Relaxed structures from a DFT study of AlH adsorbed on Al-terminated θ-CuAl2(001)

They can include metastable forms and reference structures, such as a clean host or a free molecule. Learned potentials proposed many of the starting structures, and made any amorphous part.

A slab (Al65Cu24H), relaxed in rev-vdW-DF2 with the first 48 atoms held:
90
Lattice="12.0884 0 0 0 12.0884 0 0 0 25" pbc="T T F"
Al 3.979 0.957 6
Al 10.023 0.957 6
Al 0.957 2.065 6
Al 7.001 2.065 6
Al 5.088 3.979 6
Al 11.132 3.979 6
Al 2.065 5.088 6
Al 8.11 5.088 6
Al 3.979 7.001 6
Al 10.023 7.001 6
Al 0.957 8.11 6
Al 7.001 8.11 6
Al 5.088 10.023 6
Al 11.132 10.023 6
Al 2.065 11.132 6
Al 8.11 11.132 6
Cu 0 0 7.218
Cu 6.044 0 7.218
Cu 3.022 3.022 7.218
Cu 9.066 3.022 7.218
Cu 0 6.044 7.218
Cu 6.044 6.044 7.218
Cu 3.022 9.066 7.218
Cu 9.066 9.066 7.218
Al 2.065 0.957 8.435
Al 8.11 0.957 8.435
Al 5.088 2.065 8.435
Al 11.132 2.065 8.435
Al 0.957 3.979 8.435
Al 7.001 3.979 8.435
Al 3.979 5.088 8.435
Al 10.023 5.088 8.435
Al 2.065 7.001 8.435
Al 8.11 7.001 8.435
Al 5.088 8.11 8.435
Al 11.132 8.11 8.435
Al 0.957 10.023 8.435
Al 7.001 10.023 8.435
Al 3.979 11.132 8.435
Al 10.023 11.132 8.435
Cu 0 0 9.653
Cu 6.044 0 9.653
Cu 3.022 3.022 9.653
Cu 9.066 3.022 9.653
Cu 0 6.044 9.653
Cu 6.044 6.044 9.653
Cu 3.022 9.066 9.653
Cu 9.066 9.066 9.653
Al 3.947 0.971 10.85
Al 10.024 0.96 10.828
Al 0.962 2.068 10.835
Al 6.989 2.084 10.798
Al 5.086 3.982 10.845
Al 11.153 3.965 10.79
Al 2.08 5.094 10.843
Al 8.134 5.094 10.804
Al 3.978 6.986 10.805
Al 10.028 6.986 10.824
Al 0.96 8.124 10.818
Al 6.99 8.127 10.821
Al 5.087 10.025 10.83
Al 11.15 10.02 10.819
Al 8.121 11.149 10.815
Al 2.073 11.154 10.791
Cu 12.087 0.018 12.13
Cu 9.078 3.018 12.111
Cu 3.003 3.058 12.091
Cu 6.078 6.048 12.125
Cu 0.036 6.06 12.134
Cu 3.029 9.085 12.115
Cu 9.075 9.064 12.13
Cu 6.02 12.086 12.133
Al 8.107 0.947 13.109
Al 11.195 2.148 13.075
Al 7.01 3.951 13.08
Al 10.071 5.059 13.127
Al 8.212 6.926 13.078
Al 2.179 6.964 13.065
Al 5.099 8.114 13.118
Al 11.209 8.183 13.086
Al 0.971 10.05 13.12
Al 6.953 9.974 13.092
Al 3.839 11.24 13.054
Al 9.968 11.183 13.093
Al 5.159 2.093 13.167
Al 1.958 1.031 13.335
Al 0.929 4.037 13.254
Al 4.098 5.111 13.27
Al 3.064 3.066 14.715
H 1.62 4.104 14.859

A slab (Al65Cu24H), relaxed in rev-vdW-DF2 with the first 48 atoms held:
90
Lattice="12.0884 0 0 0 12.0884 0 0 0 25" pbc="T T F"
Al 3.979 0.957 6
Al 10.023 0.957 6
Al 0.957 2.065 6
Al 7.001 2.065 6
Al 5.088 3.979 6
Al 11.132 3.979 6
Al 2.065 5.088 6
Al 8.11 5.088 6
Al 3.979 7.001 6
Al 10.023 7.001 6
Al 0.957 8.11 6
Al 7.001 8.11 6
Al 5.088 10.023 6
Al 11.132 10.023 6
Al 2.065 11.132 6
Al 8.11 11.132 6
Cu 0 0 7.218
Cu 6.044 0 7.218
Cu 3.022 3.022 7.218
Cu 9.066 3.022 7.218
Cu 0 6.044 7.218
Cu 6.044 6.044 7.218
Cu 3.022 9.066 7.218
Cu 9.066 9.066 7.218
Al 2.065 0.957 8.435
Al 8.11 0.957 8.435
Al 5.088 2.065 8.435
Al 11.132 2.065 8.435
Al 0.957 3.979 8.435
Al 7.001 3.979 8.435
Al 3.979 5.088 8.435
Al 10.023 5.088 8.435
Al 2.065 7.001 8.435
Al 8.11 7.001 8.435
Al 5.088 8.11 8.435
Al 11.132 8.11 8.435
Al 0.957 10.023 8.435
Al 7.001 10.023 8.435
Al 3.979 11.132 8.435
Al 10.023 11.132 8.435
Cu 0 0 9.653
Cu 6.044 0 9.653
Cu 3.022 3.022 9.653
Cu 9.066 3.022 9.653
Cu 0 6.044 9.653
Cu 6.044 6.044 9.653
Cu 3.022 9.066 9.653
Cu 9.066 9.066 9.653
Al 10.01 0.949 10.803
Al 6.97 2.049 10.78
Al 0.968 2.054 10.815
Al 5.071 3.948 10.78
Al 11.136 3.974 10.808
Al 2.073 5.101 10.803
Al 3.971 6.987 10.803
Al 0.973 8.14 10.78
Al 6.996 8.114 10.807
Al 5.076 10.034 10.815
Al 11.162 10.04 10.78
Al 8.123 11.139 10.803
Al 3.977 0.954 10.889
Al 8.107 5.085 10.864
Al 10.026 7.004 10.864
Al 2.068 11.134 10.889
Cu 0.02 0.026 12.114
Cu 2.996 3.002 12.114
Cu 3.048 9.086 12.114
Cu 6.024 12.062 12.114
Cu 8.981 3.029 12.154
Cu 6.051 5.959 12.153
Cu 12.082 6.129 12.153
Cu 9.152 9.06 12.153
Al 8.11 0.904 13.118
Al 11.08 2.124 13.098
Al 6.594 3.572 13.067
Al 0.898 4.029 13.098
Al 3.926 5.088 13.118
Al 9.995 5.116 13.126
Al 2.118 7 13.118
Al 8.138 6.973 13.126
Al 5.146 8.058 13.098
Al 11.536 8.514 13.067
Al 7.052 9.964 13.098
Al 10.023 11.184 13.118
Al 1.677 1.344 13.457
Al 4.367 10.743 13.457
Al 4.642 1.62 13.564
Al 1.4 10.466 13.562
Al 3.022 -0.001 15.217
H 3.02 12.086 16.811

A slab (Al65Cu24H), relaxed in rev-vdW-DF2 with the first 48 atoms held:
90
Lattice="12.0884 0 0 0 12.0884 0 0 0 25" pbc="T T F"
Al 3.979 0.957 6
Al 10.023 0.957 6
Al 0.957 2.065 6
Al 7.001 2.065 6
Al 5.088 3.979 6
Al 11.132 3.979 6
Al 2.065 5.088 6
Al 8.11 5.088 6
Al 3.979 7.001 6
Al 10.023 7.001 6
Al 0.957 8.11 6
Al 7.001 8.11 6
Al 5.088 10.023 6
Al 11.132 10.023 6
Al 2.065 11.132 6
Al 8.11 11.132 6
Cu 0 0 7.218
Cu 6.044 0 7.218
Cu 3.022 3.022 7.218
Cu 9.066 3.022 7.218
Cu 0 6.044 7.218
Cu 6.044 6.044 7.218
Cu 3.022 9.066 7.218
Cu 9.066 9.066 7.218
Al 2.065 0.957 8.435
Al 8.11 0.957 8.435
Al 5.088 2.065 8.435
Al 11.132 2.065 8.435
Al 0.957 3.979 8.435
Al 7.001 3.979 8.435
Al 3.979 5.088 8.435
Al 10.023 5.088 8.435
Al 2.065 7.001 8.435
Al 8.11 7.001 8.435
Al 5.088 8.11 8.435
Al 11.132 8.11 8.435
Al 0.957 10.023 8.435
Al 7.001 10.023 8.435
Al 3.979 11.132 8.435
Al 10.023 11.132 8.435
Cu 0 0 9.653
Cu 6.044 0 9.653
Cu 3.022 3.022 9.653
Cu 9.066 3.022 9.653
Cu 0 6.044 9.653
Cu 6.044 6.044 9.653
Cu 3.022 9.066 9.653
Cu 9.066 9.066 9.653
Al 3.967 0.949 10.809
Al 10.039 0.96 10.845
Al 0.937 2.084 10.8
Al 6.976 2.07 10.813
Al 5.092 3.974 10.803
Al 2.076 5.097 10.807
Al 8.124 5.105 10.834
Al 3.969 6.99 10.821
Al 10.021 6.992 10.811
Al 0.947 8.116 10.826
Al 6.992 8.124 10.805
Al 5.099 10.017 10.824
Al 11.147 10.006 10.803
Al 2.079 11.145 10.825
Al 8.13 11.147 10.797
Al 11.117 3.98 10.882
Cu 6.044 0.005 12.126
Cu 3.02 3.03 12.1
Cu 9.025 3.019 12.097
Cu 0.013 6.041 12.13
Cu 6.052 6.056 12.123
Cu 3.025 9.072 12.135
Cu 9.071 9.075 12.099
Cu 0.014 12.073 12.118
Al 8.153 0.848 13.113
Al 2.071 0.972 13.117
Al 5.07 2.073 13.112
Al 0.944 3.943 13.082
Al 6.894 3.956 13.123
Al 3.976 5.094 13.113
Al 2.126 6.952 13.1
Al 8.138 7.008 13.082
Al 11.127 8.111 13.122
Al 5.14 8.162 13.093
Al 0.902 9.957 13.093
Al 7 10.014 13.102
Al 10.041 11.113 13.114
Al 3.923 11.199 13.091
Al 11.237 1.994 13.249
Al 10.062 5.204 13.261
Al 9.235 3.064 14.573
H 8.53 2.856 15.99

A slab (Al65Cu24H), relaxed in rev-vdW-DF2 with the first 48 atoms held:
90
Lattice="12.0884 0 0 0 12.0884 0 0 0 25" pbc="T T F"
Al 3.979 0.957 6
Al 10.023 0.957 6
Al 0.957 2.065 6
Al 7.001 2.065 6
Al 5.088 3.979 6
Al 11.132 3.979 6
Al 2.065 5.088 6
Al 8.11 5.088 6
Al 3.979 7.001 6
Al 10.023 7.001 6
Al 0.957 8.11 6
Al 7.001 8.11 6
Al 5.088 10.023 6
Al 11.132 10.023 6
Al 2.065 11.132 6
Al 8.11 11.132 6
Cu 0 0 7.218
Cu 6.044 0 7.218
Cu 3.022 3.022 7.218
Cu 9.066 3.022 7.218
Cu 0 6.044 7.218
Cu 6.044 6.044 7.218
Cu 3.022 9.066 7.218
Cu 9.066 9.066 7.218
Al 2.065 0.957 8.435
Al 8.11 0.957 8.435
Al 5.088 2.065 8.435
Al 11.132 2.065 8.435
Al 0.957 3.979 8.435
Al 7.001 3.979 8.435
Al 3.979 5.088 8.435
Al 10.023 5.088 8.435
Al 2.065 7.001 8.435
Al 8.11 7.001 8.435
Al 5.088 8.11 8.435
Al 11.132 8.11 8.435
Al 0.957 10.023 8.435
Al 7.001 10.023 8.435
Al 3.979 11.132 8.435
Al 10.023 11.132 8.435
Cu 0 0 9.653
Cu 6.044 0 9.653
Cu 3.022 3.022 9.653
Cu 9.066 3.022 9.653
Cu 0 6.044 9.653
Cu 6.044 6.044 9.653
Cu 3.022 9.066 9.653
Cu 9.066 9.066 9.653
Al 10.015 0.947 10.826
Al 4.026 0.993 10.836
Al 0.953 2.086 10.79
Al 11.152 3.967 10.792
Al 8.073 5.041 10.836
Al 2.092 5.092 10.817
Al 3.974 6.974 10.816
Al 9.99 6.958 10.802
Al 0.957 8.11 10.831
Al 6.98 8.113 10.79
Al 5.1 10.002 10.792
Al 11.156 9.998 10.809
Al 8.119 11.14 10.826
Al 2.108 11.165 10.802
Al 6.973 2.093 10.86
Al 5.103 3.963 10.888
Cu 3.062 3.022 12.146
Cu 9.076 3.011 12.133
Cu 6.045 6.004 12.146
Cu 0.02 6.053 12.115
Cu 3.014 9.046 12.115
Cu 9.071 9.059 12.113
Cu 0.007 12.084 12.113
Cu 6.056 12.079 12.134
Al 2.044 0.913 13.079
Al 8.173 0.894 13.096
Al 11.218 2.116 13.082
Al 0.985 3.993 13.129
Al 10.088 5.118 13.091
Al 2.161 6.905 13.074
Al 8.153 7.022 13.079
Al 5.072 8.08 13.129
Al 11.165 8.142 13.094
Al 6.95 9.936 13.082
Al 0.924 9.989 13.093
Al 3.948 11.067 13.091
Al 10.018 11.136 13.105
Al 4.002 5.065 13.307
Al 4.679 1.563 13.481
Al 7.503 4.387 13.48
Al 5.69 3.378 14.972
H 4.461 4.604 14.97

A slab (Al65Cu24H), relaxed in rev-vdW-DF2 with the first 48 atoms held:
90
Lattice="12.0884 0 0 0 12.0884 0 0 0 25" pbc="T T F"
Al 3.979 0.957 6
Al 10.023 0.957 6
Al 0.957 2.065 6
Al 7.001 2.065 6
Al 5.088 3.979 6
Al 11.132 3.979 6
Al 2.065 5.088 6
Al 8.11 5.088 6
Al 3.979 7.001 6
Al 10.023 7.001 6
Al 0.957 8.11 6
Al 7.001 8.11 6
Al 5.088 10.023 6
Al 11.132 10.023 6
Al 2.065 11.132 6
Al 8.11 11.132 6
Cu 0 0 7.218
Cu 6.044 0 7.218
Cu 3.022 3.022 7.218
Cu 9.066 3.022 7.218
Cu 0 6.044 7.218
Cu 6.044 6.044 7.218
Cu 3.022 9.066 7.218
Cu 9.066 9.066 7.218
Al 2.065 0.957 8.435
Al 8.11 0.957 8.435
Al 5.088 2.065 8.435
Al 11.132 2.065 8.435
Al 0.957 3.979 8.435
Al 7.001 3.979 8.435
Al 3.979 5.088 8.435
Al 10.023 5.088 8.435
Al 2.065 7.001 8.435
Al 8.11 7.001 8.435
Al 5.088 8.11 8.435
Al 11.132 8.11 8.435
Al 0.957 10.023 8.435
Al 7.001 10.023 8.435
Al 3.979 11.132 8.435
Al 10.023 11.132 8.435
Cu 0 0 9.653
Cu 6.044 0 9.653
Cu 3.022 3.022 9.653
Cu 9.066 3.022 9.653
Cu 0 6.044 9.653
Cu 6.044 6.044 9.653
Cu 3.022 9.066 9.653
Cu 9.066 9.066 9.653
Al 2.046 5.093 10.714
Al 3.974 7.02 10.714
Al 10.024 0.925 10.812
Al 3.968 0.968 10.784
Al 0.964 2.079 10.809
Al 7.003 2.064 10.813
Al 5.115 3.951 10.809
Al 11.153 3.963 10.814
Al 8.099 5.099 10.783
Al 9.99 6.973 10.784
Al 6.987 8.102 10.81
Al 5.104 10.002 10.814
Al 11.165 9.99 10.786
Al 8.141 11.131 10.812
Al 2.094 11.165 10.784
Al 0.975 8.091 10.855
Cu 9.127 2.975 12.101
Cu 12.065 6.041 12.135
Cu 9.072 9.043 12.111
Cu 3.025 9.091 12.135
Cu 6.091 12.028 12.101
Cu 0.023 12.083 12.111
Cu 3.111 3.172 12.258
Cu 5.894 5.957 12.258
Al 3.292 5.773 12.944
Al 8.179 0.887 13.103
Al 2.092 1.007 13.117
Al 5.141 1.885 13.081
Al 11.145 2.008 13.15
Al 0.854 3.887 13.065
Al 7.185 3.929 13.083
Al 9.946 5.122 13.08
Al 8.06 6.973 13.118
Al 11.074 8.127 13.098
Al 5.179 8.213 13.066
Al 0.939 10.081 13.097
Al 10.033 11.122 13.111
Al 3.943 11.211 13.08
Al 7.059 10.01 13.15
Al 1.53 7.537 13.587
Al 4.871 4.198 14.209
H 4.696 4.376 15.79
